Relaxed structures from a DFT study of Cl at the coincidence interface of Cu(001) with TiN(001)

They can include metastable forms and reference structures, such as a clean host or a free molecule. Learned potentials proposed many of the starting structures, and made any amorphous part.

A slab (ClCu105N36Ti36), relaxed in r2SCAN with the first 31 atoms held:
178
Lattice="-7.5849 5.0566 0 -5.0566 -7.5849 0 0 0 35.75" pbc="T T F"
Ti -5.434 -5.484 12.796
N -3.381 -5.057 12.801
Ti -8.009 -3.838 12.8
Ti -3.754 -2.96 12.795
Ti -10.541 -2.147 12.797
Ti -6.322 -1.265 12.835
Ti -2.104 -0.383 12.797
N -0.001 -0.001 12.756
Ti -8.89 0.43 12.795
Ti -4.635 1.309 12.8
N -2.529 1.681 12.799
N -9.263 2.527 12.801
Ti -7.211 2.954 12.796
N -5.06 3.374 12.799
N -5.921 -3.395 12.881
N -8.451 -1.667 12.879
N -4.193 -0.863 12.879
N -6.724 0.865 12.881
Cu -6.232 -3.709 14.977
Cu -8.767 -1.352 14.977
Cu -3.877 -1.178 14.977
Cu -6.413 1.179 14.977
Cu -6.346 -6.317 15.24
Cu -1.272 -1.289 15.243
Cu -11.373 -1.241 15.243
Cu -6.299 3.787 15.24
Cu -8.835 -3.83 15.317
Cu -3.756 -3.778 15.316
Cu -8.888 1.248 15.316
Cu -3.809 1.3 15.317
Cu -6.322 -1.265 15.42
N -5.481 -5.48 6.497
N -8.009 -3.792 6.499
N -3.796 -2.951 6.499
N -10.537 -2.107 6.498
N -6.323 -1.265 6.51
N -2.108 -0.423 6.498
N -8.849 0.421 6.499
N -4.637 1.262 6.5
N -7.164 2.95 6.497
Ti -1.691 -2.53 6.649
Ti -10.955 0 6.649
Ti -0.002 -0.001 6.64
Ti -2.531 1.688 6.649
Ti -5.058 3.367 6.649
Ti -5.899 -3.368 6.661
Ti -8.425 -1.689 6.661
Ti -4.22 -0.841 6.661
Ti -6.746 0.838 6.661
N -3.371 -5.058 8.605
N -5.9 -3.369 8.628
N -1.689 -2.528 8.605
N -8.426 -1.688 8.629
N -4.219 -0.842 8.629
N -0.002 -0.001 8.594
N -6.745 0.839 8.628
N -2.53 1.686 8.606
N -5.059 3.369 8.606
Ti -5.478 -5.474 8.655
Ti -8.005 -3.792 8.66
Ti -3.796 -2.947 8.66
Ti -10.532 -2.109 8.656
Ti -6.323 -1.265 8.674
Ti -2.114 -0.421 8.656
Ti -8.849 0.417 8.66
Ti -4.64 1.262 8.66
Ti -7.167 2.944 8.655
Ti -5.904 -3.371 10.73
Ti -1.688 -2.526 10.706
Ti -8.428 -1.686 10.731
Ti -4.218 -0.844 10.731
Ti -10.957 -0.004 10.706
Ti -0.002 -0.001 10.709
Ti -6.742 0.841 10.73
Ti -2.529 1.685 10.708
Ti -5.06 3.37 10.707
N -5.477 -5.478 10.764
N -8.006 -3.791 10.775
N -3.797 -2.949 10.773
N -10.535 -2.11 10.765
N -6.323 -1.265 10.804
N -2.111 -0.42 10.765
N -8.849 0.419 10.773
N -4.639 1.261 10.776
N -7.169 2.948 10.764
Cu -7.555 -5.036 17.001
Cu -5.082 -5.043 16.96
Cu -7.584 -2.554 16.999
Cu -10.1 -2.506 16.962
Cu -5.033 -2.526 16.998
Cu -2.552 -2.497 17.002
Cu -10.094 -0.032 17.003
Cu -7.612 -0.004 16.999
Cu -5.061 0.024 17
Cu -2.545 -0.024 16.962
Cu -0.003 -0.001 16.99
Cu -7.564 2.513 16.962
Cu -5.091 2.506 17.002
Cu -6.327 -6.326 18.771
Cu -8.861 -3.796 18.778
Cu -6.312 -3.789 18.787
Cu -3.791 -3.805 18.777
Cu -11.386 -1.262 18.768
Cu -8.846 -1.275 18.789
Cu -6.323 -1.266 18.783
Cu -3.798 -1.254 18.791
Cu -1.261 -1.269 18.772
Cu -8.854 1.277 18.777
Cu -6.334 1.259 18.79
Cu -3.782 1.267 18.778
Cu -6.32 3.797 18.771
Cu -7.584 -5.053 20.575
Cu -5.06 -5.063 20.569
Cu -10.122 -2.524 20.567
Cu -7.588 -2.536 20.575
Cu -5.053 -2.532 20.574
Cu -2.533 -2.529 20.573
Cu -10.114 -0.003 20.568
Cu -7.596 0 20.574
Cu -5.058 0.005 20.572
Cu -2.522 -0.002 20.571
Cu -0.001 0 20.567
Cu -7.585 2.534 20.574
Cu -5.06 2.527 20.57
Cu -6.325 -1.264 22.346
Cu -6.318 -6.324 22.361
Cu -8.858 -3.788 22.358
Cu -6.319 -3.796 22.36
Cu -3.794 -3.801 22.36
Cu -11.38 -1.263 22.362
Cu -8.857 -1.269 22.363
Cu -3.793 -1.263 22.356
Cu -1.264 -1.263 22.361
Cu -8.857 1.264 22.358
Cu -6.325 1.266 22.356
Cu -3.789 1.264 22.352
Cu -6.322 3.8 22.363
Cu -7.581 -5.058 24.14
Cu -7.58 -2.536 24.144
Cu -5.059 -2.532 24.142
Cu -2.538 -2.531 24.15
Cu -7.588 -0.003 24.138
Cu -5.056 -0.003 24.138
Cu -7.592 2.529 24.141
Cu -5.056 2.526 24.138
Cu -5.057 -7.574 24.162
Cu -5.059 -5.056 24.16
Cu -10.123 -2.521 24.166
Cu -10.124 -0.002 24.162
Cu -2.526 0.004 24.15
Cu -8.852 -3.795 25.93
Cu -8.844 -1.272 25.932
Cu -6.319 -1.266 25.932
Cu -3.795 -1.265 25.935
Cu -1.261 -1.258 25.935
Cu -8.857 1.258 25.935
Cu -6.326 1.261 25.923
Cu -3.794 1.265 25.932
Cu -6.321 3.788 25.93
Cu -6.314 -6.302 25.975
Cu -6.315 -3.8 25.964
Cu -3.813 -3.802 25.975
Cu -11.397 -1.246 25.994
Cu -7.656 -5.054 27.679
Cu -10.079 -2.565 27.699
Cu -7.578 -2.527 27.669
Cu -5.055 -2.466 27.682
Cu -2.52 -2.518 27.662
Cu -10.051 0.002 27.686
Cu -7.558 -0.008 27.669
Cu -5.051 0.022 27.669
Cu -2.537 -0.006 27.666
Cu -7.595 2.499 27.669
Cu -5.087 2.52 27.667
Cu -7.588 4.992 27.687
Cu -5.143 -4.978 27.824
Cu -11.333 -1.31 29.259
Cl -5.111 -4.954 30.213

A slab (ClCu105N36Ti36), relaxed in r2SCAN with the first 31 atoms held:
178
Lattice="-7.5849 5.0566 0 -5.0566 -7.5849 0 0 0 35.75" pbc="T T F"
Ti -5.434 -5.484 12.796
N -3.381 -5.057 12.801
Ti -8.009 -3.838 12.8
Ti -3.754 -2.96 12.795
Ti -10.541 -2.147 12.797
Ti -6.322 -1.265 12.835
Ti -2.104 -0.383 12.797
N -0.001 -0.001 12.756
Ti -8.89 0.43 12.795
Ti -4.635 1.309 12.8
N -2.529 1.681 12.799
N -9.263 2.527 12.801
Ti -7.211 2.954 12.796
N -5.06 3.374 12.799
N -5.921 -3.395 12.881
N -8.451 -1.667 12.879
N -4.193 -0.863 12.879
N -6.724 0.865 12.881
Cu -6.232 -3.709 14.977
Cu -8.767 -1.352 14.977
Cu -3.877 -1.178 14.977
Cu -6.413 1.179 14.977
Cu -6.346 -6.317 15.24
Cu -1.272 -1.289 15.243
Cu -11.373 -1.241 15.243
Cu -6.299 3.787 15.24
Cu -8.835 -3.83 15.317
Cu -3.756 -3.778 15.316
Cu -8.888 1.248 15.316
Cu -3.809 1.3 15.317
Cu -6.322 -1.265 15.42
N -5.481 -5.48 6.497
N -8.008 -3.792 6.499
N -3.796 -2.951 6.499
N -10.537 -2.107 6.498
N -6.323 -1.265 6.51
N -2.108 -0.423 6.498
N -8.849 0.421 6.499
N -4.637 1.262 6.5
N -7.164 2.95 6.497
Ti -1.691 -2.53 6.649
Ti -10.954 0 6.649
Ti -0.002 -0.001 6.64
Ti -2.531 1.688 6.649
Ti -5.058 3.367 6.649
Ti -5.899 -3.368 6.661
Ti -8.425 -1.689 6.661
Ti -4.22 -0.842 6.661
Ti -6.746 0.838 6.661
N -5.9 -3.369 8.628
N -1.689 -2.528 8.605
N -8.426 -1.688 8.628
N -4.219 -0.842 8.629
N -10.956 -0.002 8.605
N -0.002 -0.001 8.594
N -6.745 0.839 8.628
N -2.529 1.686 8.606
N -5.059 3.369 8.606
Ti -5.478 -5.474 8.655
Ti -8.005 -3.792 8.66
Ti -3.796 -2.947 8.66
Ti -10.532 -2.11 8.656
Ti -6.323 -1.265 8.674
Ti -2.113 -0.421 8.656
Ti -8.849 0.417 8.66
Ti -4.64 1.262 8.66
Ti -7.167 2.944 8.655
Ti -5.904 -3.371 10.73
Ti -1.689 -2.526 10.706
Ti -8.428 -1.686 10.732
Ti -4.217 -0.845 10.731
Ti -10.957 -0.004 10.706
Ti -0.002 -0.001 10.709
Ti -6.741 0.841 10.73
Ti -2.529 1.685 10.707
Ti -5.06 3.37 10.708
N -5.477 -5.478 10.764
N -8.006 -3.791 10.775
N -3.797 -2.949 10.773
N -10.535 -2.11 10.765
N -6.323 -1.265 10.804
N -2.111 -0.419 10.765
N -8.849 0.419 10.773
N -4.639 1.261 10.776
N -7.169 2.948 10.764
Cu -7.554 -5.036 17
Cu -5.081 -5.043 16.962
Cu -7.583 -2.554 16.999
Cu -10.1 -2.506 16.96
Cu -5.033 -2.527 17
Cu -2.551 -2.498 17.003
Cu -10.093 -0.032 17.003
Cu -7.612 -0.004 16.998
Cu -5.062 0.024 17
Cu -2.545 -0.025 16.963
Cu -0.003 -0.002 16.989
Cu -7.563 2.512 16.961
Cu -5.091 2.505 17.001
Cu -6.326 -6.328 18.772
Cu -8.862 -3.797 18.775
Cu -6.313 -3.79 18.789
Cu -3.791 -3.806 18.778
Cu -11.384 -1.264 18.768
Cu -8.845 -1.278 18.788
Cu -6.323 -1.266 18.783
Cu -3.798 -1.256 18.79
Cu -1.26 -1.27 18.771
Cu -8.853 1.275 18.779
Cu -6.334 1.258 18.791
Cu -3.782 1.267 18.779
Cu -6.319 3.796 18.771
Cu -7.585 -5.055 20.572
Cu -5.059 -5.066 20.568
Cu -10.121 -2.527 20.569
Cu -7.588 -2.538 20.578
Cu -5.053 -2.534 20.572
Cu -2.532 -2.531 20.574
Cu -10.113 -0.005 20.568
Cu -7.596 -0.003 20.574
Cu -5.058 0.004 20.572
Cu -2.521 -0.006 20.571
Cu -7.584 2.533 20.573
Cu -5.06 2.526 20.572
Cu -7.585 5.055 20.568
Cu -6.324 -1.267 22.346
Cu -6.318 -6.323 22.362
Cu -8.856 -3.793 22.357
Cu -6.316 -3.8 22.363
Cu -3.793 -3.805 22.36
Cu -11.381 -1.267 22.362
Cu -8.857 -1.268 22.363
Cu -3.794 -1.267 22.356
Cu -1.259 -1.265 22.361
Cu -8.853 1.262 22.358
Cu -6.326 1.262 22.356
Cu -3.788 1.262 22.352
Cu -6.321 3.794 22.364
Cu -7.592 -5.053 24.146
Cu -7.591 -2.53 24.14
Cu -5.061 -2.531 24.138
Cu -2.526 -2.533 24.141
Cu -7.591 -0.009 24.149
Cu -5.062 -0.001 24.139
Cu -2.529 -0.002 24.14
Cu -5.057 2.527 24.143
Cu -5.051 -5.068 24.167
Cu -12.633 -2.53 24.163
Cu -10.115 -2.532 24.161
Cu -10.115 -0.015 24.161
Cu -7.58 2.526 24.151
Cu -6.328 -6.319 25.933
Cu -6.321 -3.795 25.931
Cu -3.795 -3.794 25.931
Cu -6.322 -1.27 25.932
Cu -3.793 -1.266 25.924
Cu -1.26 -1.264 25.935
Cu -8.857 1.253 25.936
Cu -6.323 1.26 25.934
Cu -3.797 1.261 25.932
Cu -8.857 -3.789 25.963
Cu -11.362 -1.286 25.995
Cu -8.86 -1.288 25.976
Cu -6.304 3.797 25.974
Cu -7.594 -5.063 27.669
Cu -5.094 -5.026 27.703
Cu -7.515 -2.536 27.679
Cu -5.029 -2.526 27.67
Cu -2.521 -2.503 27.668
Cu -7.581 0.001 27.666
Cu -5.066 -0.026 27.669
Cu -2.559 0.003 27.671
Cu -0.067 -0.009 27.685
Cu -10.116 0.058 27.691
Cu -7.597 2.514 27.663
Cu -5.062 2.461 27.681
Cu -10.029 -2.61 27.823
Cu -11.428 -1.233 29.26
Cl -10.067 -2.657 30.206

A slab (ClCu105N36Ti36), relaxed in r2SCAN with the first 31 atoms held:
178
Lattice="-7.5849 5.0566 0 -5.0566 -7.5849 0 0 0 35.75" pbc="T T F"
Ti -5.434 -5.484 12.796
N -3.381 -5.057 12.801
Ti -8.009 -3.838 12.8
Ti -3.754 -2.96 12.795
Ti -10.541 -2.147 12.797
Ti -6.322 -1.265 12.835
Ti -2.104 -0.383 12.797
N -0.001 -0.001 12.756
Ti -8.89 0.43 12.795
Ti -4.635 1.309 12.8
N -2.529 1.681 12.799
N -9.263 2.527 12.801
Ti -7.211 2.954 12.796
N -5.06 3.374 12.799
N -5.921 -3.395 12.881
N -8.451 -1.667 12.879
N -4.193 -0.863 12.879
N -6.724 0.865 12.881
Cu -6.232 -3.709 14.977
Cu -8.767 -1.352 14.977
Cu -3.877 -1.178 14.977
Cu -6.413 1.179 14.977
Cu -6.346 -6.317 15.24
Cu -1.272 -1.289 15.243
Cu -11.373 -1.241 15.243
Cu -6.299 3.787 15.24
Cu -8.835 -3.83 15.317
Cu -3.756 -3.778 15.316
Cu -8.888 1.248 15.316
Cu -3.809 1.3 15.317
Cu -6.322 -1.265 15.42
N -5.481 -5.48 6.498
N -8.008 -3.792 6.499
N -3.796 -2.951 6.499
N -10.537 -2.107 6.498
N -6.323 -1.265 6.51
N -2.108 -0.423 6.498
N -8.85 0.421 6.499
N -4.637 1.262 6.5
N -7.164 2.95 6.497
Ti -1.691 -2.53 6.649
Ti -10.954 0 6.649
Ti -0.002 -0.001 6.64
Ti -2.531 1.688 6.649
Ti -5.058 3.367 6.649
Ti -5.899 -3.368 6.661
Ti -8.425 -1.689 6.661
Ti -4.22 -0.841 6.661
Ti -6.746 0.838 6.661
N -3.371 -5.058 8.605
N -5.9 -3.369 8.628
N -1.689 -2.528 8.605
N -8.426 -1.687 8.629
N -4.219 -0.842 8.629
N -0.002 -0.001 8.594
N -6.745 0.839 8.628
N -2.53 1.686 8.606
N -5.059 3.369 8.606
Ti -5.478 -5.474 8.655
Ti -8.005 -3.792 8.66
Ti -3.796 -2.947 8.66
Ti -10.532 -2.109 8.656
Ti -6.323 -1.265 8.674
Ti -2.114 -0.421 8.656
Ti -8.849 0.418 8.66
Ti -4.64 1.262 8.66
Ti -7.167 2.944 8.655
Ti -5.904 -3.371 10.73
Ti -1.688 -2.526 10.706
Ti -8.428 -1.686 10.731
Ti -4.217 -0.844 10.731
Ti -10.957 -0.004 10.706
Ti -0.002 0 10.709
Ti -6.741 0.841 10.73
Ti -2.529 1.686 10.708
Ti -5.06 3.37 10.707
N -5.477 -5.478 10.764
N -8.006 -3.791 10.775
N -3.796 -2.949 10.773
N -10.535 -2.11 10.765
N -6.323 -1.265 10.804
N -2.111 -0.419 10.765
N -8.849 0.419 10.774
N -4.639 1.261 10.776
N -7.169 2.948 10.764
Cu -7.553 -5.035 16.999
Cu -5.081 -5.043 16.964
Cu -7.584 -2.553 16.996
Cu -10.1 -2.506 16.963
Cu -5.032 -2.526 16.997
Cu -2.551 -2.498 17.003
Cu -10.093 -0.031 17.004
Cu -7.612 -0.003 17
Cu -5.062 0.024 17.001
Cu -2.545 -0.024 16.963
Cu -0.002 0 16.988
Cu -7.563 2.513 16.96
Cu -5.09 2.506 17.002
Cu -6.325 -6.327 18.771
Cu -8.86 -3.797 18.777
Cu -6.312 -3.787 18.788
Cu -3.791 -3.805 18.779
Cu -11.384 -1.262 18.77
Cu -8.845 -1.275 18.789
Cu -6.324 -1.267 18.782
Cu -3.798 -1.254 18.79
Cu -1.258 -1.269 18.772
Cu -8.853 1.278 18.779
Cu -6.333 1.26 18.79
Cu -3.781 1.269 18.776
Cu -6.32 3.798 18.771
Cu -5.057 -7.582 20.569
Cu -7.582 -5.055 20.572
Cu -5.061 -5.063 20.569
Cu -10.12 -2.526 20.569
Cu -7.588 -2.535 20.576
Cu -5.052 -2.531 20.573
Cu -2.533 -2.526 20.573
Cu -10.112 -0.003 20.569
Cu -7.592 0 20.573
Cu -5.057 0.007 20.569
Cu -2.523 -0.003 20.569
Cu -7.582 2.535 20.574
Cu -5.058 2.529 20.569
Cu -6.322 -1.264 22.343
Cu -3.788 1.265 22.35
Cu -6.319 -6.324 22.369
Cu -8.852 -3.791 22.36
Cu -6.319 -3.793 22.357
Cu -3.793 -3.798 22.359
Cu -11.38 -1.264 22.361
Cu -8.851 -1.268 22.364
Cu -3.797 -1.263 22.359
Cu -1.261 -1.262 22.355
Cu -8.851 1.268 22.353
Cu -6.324 1.268 22.359
Cu -6.322 3.796 22.361
Cu -7.59 -5.051 24.144
Cu -2.53 -2.519 24.141
Cu -10.11 0.002 24.144
Cu -7.578 0.002 24.14
Cu -5.058 0 24.139
Cu -2.53 0 24.142
Cu -5.058 2.525 24.14
Cu -5.065 -5.056 24.151
Cu -10.11 -2.535 24.151
Cu -7.573 -2.525 24.153
Cu -5.064 -2.528 24.15
Cu -7.592 2.531 24.155
Cu -7.582 5.048 24.163
Cu -3.795 -3.792 25.921
Cu -11.377 -1.266 25.915
Cu -8.844 -1.264 25.923
Cu -8.855 1.263 25.926
Cu -3.794 1.266 25.92
Cu -6.336 -6.32 25.954
Cu -8.852 -3.799 25.957
Cu -6.334 -3.811 25.961
Cu -6.301 -1.246 25.953
Cu -3.793 -1.248 25.952
Cu -1.277 -1.241 25.96
Cu -6.31 1.265 25.952
Cu -6.305 3.774 25.955
Cu -7.563 -5.011 27.736
Cu -5.053 -5.043 27.691
Cu -10.076 -2.524 27.692
Cu -7.569 -2.497 27.669
Cu -5.054 -2.546 27.669
Cu -2.54 -2.542 27.663
Cu -10.091 0.023 27.689
Cu -7.601 0.009 27.665
Cu -5.092 -0.036 27.732
Cu -2.502 -0.034 27.735
Cu -7.618 2.519 27.669
Cu -5.101 2.553 27.733
Cu -7.572 5.032 27.695
Cu -11.363 -1.26 29.25
Cl -3.775 1.277 29.372
